Relaxed point defects in Sr14Ni7O27 (P3)

Each is one defect in a periodic cell, named by the atoms that it adds and removes. Nearby atoms may have rearranged, and its site needn't be the most stable one. Unless it was free, the lattice is the bulk crystal's, which may come from another functional.

One O vacancy (Ni14O53Sr28, net moment 4 μB), relaxed in r2SCAN:
95
Lattice="-9.5097 0 0 4.7548 -8.2356 0 -14.2645 8.2356 16.0993" pbc="T T T"
O 0.952 -6.763 0.205
O -1.593 -5.607 0.194
O 0.71 -3.993 0.165
Ni -4.719 -2.699 0.807
O -5.632 -6.889 1.773
O -0.692 -1.459 1.76
O -7.881 0.116 1.759
Sr -7.771 -2.459 1.925
Sr 0.02 -5.43 1.967
Sr -3.035 -0.263 2.024
Sr -3.483 -5.436 2.054
O -5.63 -3.919 2.054
O -3.27 -2.899 2.087
O -5.374 -1.411 2.094
Ni -9.487 -0.011 2.772
Ni -4.854 -2.716 3.387
O -1.586 -5.446 3.748
O -3.931 1.428 3.741
O -8.694 -4.044 3.77
Sr -6.346 -5.666 4.023
Sr -1.433 -2.713 4.004
O -8.706 -1.225 3.984
O -10.931 -0.091 3.984
Sr -6.398 0.17 4.016
O -8.835 1.248 3.988
O -4.517 -3.997 4.664
O -4.573 -1.491 4.712
Ni 0.013 -5.45 4.763
Ni -9.502 -0.014 5.213
O -10.319 -4.264 5.998
Sr -8.189 -2.759 6.014
Sr -12.63 0.172 5.966
O -5.395 1.482 5.969
Sr -7.828 2.596 5.974
O -12.818 2.86 5.979
O -10.34 -1.385 6.219
O -7.906 -0.023 6.213
O -10.297 1.38 6.208
Ni -4.67 -2.787 6.272
Ni -14.264 2.746 7.214
O -6.289 -2.589 7.492
O -4.108 -4.155 7.736
O -3.825 -1.54 7.734
Sr -6.009 -0.094 7.952
Sr -9.505 0.007 8.033
Sr -11.204 3.07 7.96
Sr -11.281 -3.022 8.058
O -13.347 1.406 8.193
O -15.86 2.596 8.22
O -13.574 4.186 8.248
Ni -4.732 -2.757 8.87
O -10.221 -1.444 9.816
O -7.873 0.056 9.821
O -10.374 1.357 9.826
Sr -14.259 2.692 10.021
Sr -12.528 -0.318 10.148
O -10.332 4.301 10.121
Sr -7.732 -2.512 10.173
O -5.315 -1.423 10.152
Sr -8.217 2.776 10.166
O -12.692 -2.917 10.293
Ni -9.493 -0.011 10.832
Ni -18.994 5.458 11.422
O -13.399 1.387 11.832
O -15.82 2.614 11.831
O -13.549 4.115 11.799
O -8.777 -1.224 12.06
Sr -15.862 -0.031 12.117
O -10.912 -0.029 12.057
O -8.804 1.218 12.055
Sr -11.075 2.687 12.097
Sr -15.808 5.51 12.131
O -18.439 4.112 12.548
O -10.987 5.568 12.502
O -13.473 -1.629 12.657
Ni -14.25 2.724 12.818
Ni -9.497 -0.003 13.274
Sr -12.569 0.181 14.017
Sr -17.279 2.54 13.992
O -15.076 3.931 14.043
Ni -19.125 5.344 14.022
Sr -12.911 5.472 13.981
O -14.859 1.436 14.075
O -12.803 2.867 14.053
O -17.393 -0.057 14.29
O -10.253 1.428 14.287
O -15.104 6.871 14.296
Ni -14.244 2.765 15.269
O -18.39 4.212 15.717
O -20.436 5.706 15.723
Sr -15.492 -0.004 16.024
Sr -20.716 3.052 16.014
Sr -16.046 5.254 16.003
O -18.053 6.83 15.953
Sr -9.502 0.012 16.063
